Relaxed surfaces of PdSnLi4 (P3m1)

Miller indices refer to the conventional cell with roughly a = 4.5 Å, c = 5.4 Å. A slab's termination, or an adsorbate's site, needn't be the most stable one. Unless it was free, the lattice is the bulk crystal's, which may come from another functional.

A (0001) slab (12 Li, 3 Pd and 3 Sn atoms), relaxed in r2SCAN with the first 8 atoms held:
18
Lattice="4.5412 0 0 -2.2706 3.9328 0 0 0 29.7936" pbc="T T F"
Li 0 0 11.592
Li 0 2.622 12.671
Li 2.271 1.311 13.705
Pd 0 0 14.47
Sn 0 2.622 15.329
Li 2.271 1.311 16.182
Li 0 0 17.123
Li 0 2.622 18.201
Li 0 2.622 7.02
Li 2.271 1.311 8.23
Pd 0 0 8.962
Sn 0 2.622 9.726
Li 2.271 1.311 10.683
Li 2.271 1.311 19.179
Pd 0 0 20.023
Sn 0 2.622 20.891
Li 2.271 1.311 21.586
Li 0 0 22.536

A (0001) slab (24 Li, 6 Pd and 6 Sn atoms), relaxed in r2SCAN with the first 18 atoms held:
36
Lattice="4.5412 0 0 0 7.8656 0 0 0 30.8719" pbc="T T F"
Li 0 0 11.592
Li 2.271 3.933 11.592
Li 0 2.622 12.671
Li 2.271 6.555 12.671
Li 2.271 1.311 13.705
Li 0 5.244 13.705
Pd 0 0 14.47
Pd 2.271 3.933 14.47
Sn 0 2.622 15.329
Sn 2.271 6.555 15.329
Li 2.271 1.311 16.182
Li 0 5.244 16.182
Li 0 0 17.123
Li 2.271 3.933 17.123
Li 0 2.622 18.201
Li 2.271 6.555 18.201
Li 2.271 1.311 19.235
Li 0 5.244 19.235
Li 2.271 6.799 7.145
Li 2.271 1.602 7.985
Li 0 5.117 8.123
Pd 0 7.809 8.926
Pd 2.271 3.99 9.187
Sn 0 2.584 9.509
Sn 2.271 6.594 9.773
Li 2.271 1.352 10.517
Li 0 5.204 10.583
Pd 2.271 3.929 19.896
Pd 0 7.862 20.014
Sn 0 2.61 20.925
Sn 2.271 6.557 20.875
Li 0 5.227 21.638
Li 2.271 1.308 21.794
Li 2.271 4.029 22.41
Li 0 7.721 22.56
Li 0 2.651 23.805

A (10-10) slab (16 Li, 4 Pd and 4 Sn atoms), relaxed in r2SCAN with the first 10 atoms held:
24
Lattice="4.5412 0 0 0 5.5306 0 0 0 30.0112" pbc="T T F"
Li 0 2.646 12.384
Pd 0 5.524 12.384
Sn 2.271 0.852 13.695
Li 2.271 3.724 13.695
Li 0 1.704 15.006
Li 0 4.758 15.006
Li 2.271 2.646 16.317
Pd 2.271 5.524 16.317
Sn 0 0.852 17.627
Li 0 3.724 17.627
Li 0 4.987 7.262
Li 2.271 2.343 8.24
Pd 2.271 5.198 8.783
Sn 0 0.794 9.709
Li 0 3.623 9.686
Li 2.271 1.646 11.015
Li 2.271 4.655 11.215
Li 2.271 1.858 18.878
Li 2.271 4.893 19.051
Pd 0 0.248 20.278
Li 0 2.918 20.472
Sn 2.271 1.213 21.469
Li 2.271 4.053 21.862
Li 0 0.847 22.926

A (10-11) slab (20 Li, 5 Pd and 5 Sn atoms), relaxed in r2SCAN with the first 12 atoms held:
30
Lattice="4.5412 0 0 2.2706 6.7864 0 0 0 28.8698" pbc="T T F"
Sn 4.541 2.163 11.988
Li 2.271 4.384 11.959
Li 2.271 0.079 12.115
Li 2.271 2.098 13.55
Pd 2.271 6.73 13.627
Li 4.541 4.503 13.652
Li 4.541 2.105 15.164
Sn 4.541 6.67 15.193
Li 2.271 4.586 15.32
Pd 4.541 4.451 16.832
Li 2.271 6.605 16.755
Li 2.271 2.224 16.857
Li 2.271 6.016 6.57
Li 2.271 2.817 6.653
Pd 4.541 4.549 7.497
Li 2.271 0.061 8.686
Li 4.541 2.279 8.813
Sn 2.271 4.431 8.839
Li 4.541 4.384 10.338
Pd 2.271 2.223 10.444
Li 2.271 6.769 10.479
Sn 2.271 4.355 18.407
Li 4.541 6.612 18.402
Li 4.541 2.34 18.52
Pd 2.271 2.106 19.983
Li 4.541 4.355 20.078
Li 2.271 6.606 20.082
Sn 4.541 2.026 21.5
Li 2.271 3.785 21.97
Li 2.271 0.447 22.107

A (01-11) slab (20 Li, 5 Pd and 5 Sn atoms), relaxed in r2SCAN with the first 13 atoms held:
30
Lattice="4.5412 0 0 -2.2706 6.7864 0 0 0 29.7825" pbc="T T F"
Pd 2.271 2.273 11.882
Sn 0 3.733 12.453
Li 2.271 5.188 13.027
Li 0 6.714 13.55
Li 0 1.566 13.994
Li 2.271 3.169 14.463
Pd 0 4.552 15.087
Sn 2.271 6.012 15.658
Li 2.271 0.68 16.232
Li 0 2.207 16.755
Li 2.271 3.846 17.199
Li 0 5.448 17.668
Pd 0 0.045 18.293
Li 0 1.521 7.292
Li 2.271 4.053 7.805
Li 0 5.856 7.951
Pd 2.271 6.607 9.06
Sn 2.271 1.521 9.187
Li 0 3.075 9.695
Li 2.271 4.397 10.465
Li 0 6.076 10.738
Li 0 1.008 11.301
Sn 2.271 1.443 18.82
Li 0 2.95 19.379
Li 2.271 4.78 19.974
Li 0 6.294 20.662
Li 0 1.11 21.089
Pd 2.271 2.624 21.184
Sn 0 3.813 21.942
Li 2.271 4.483 23.271
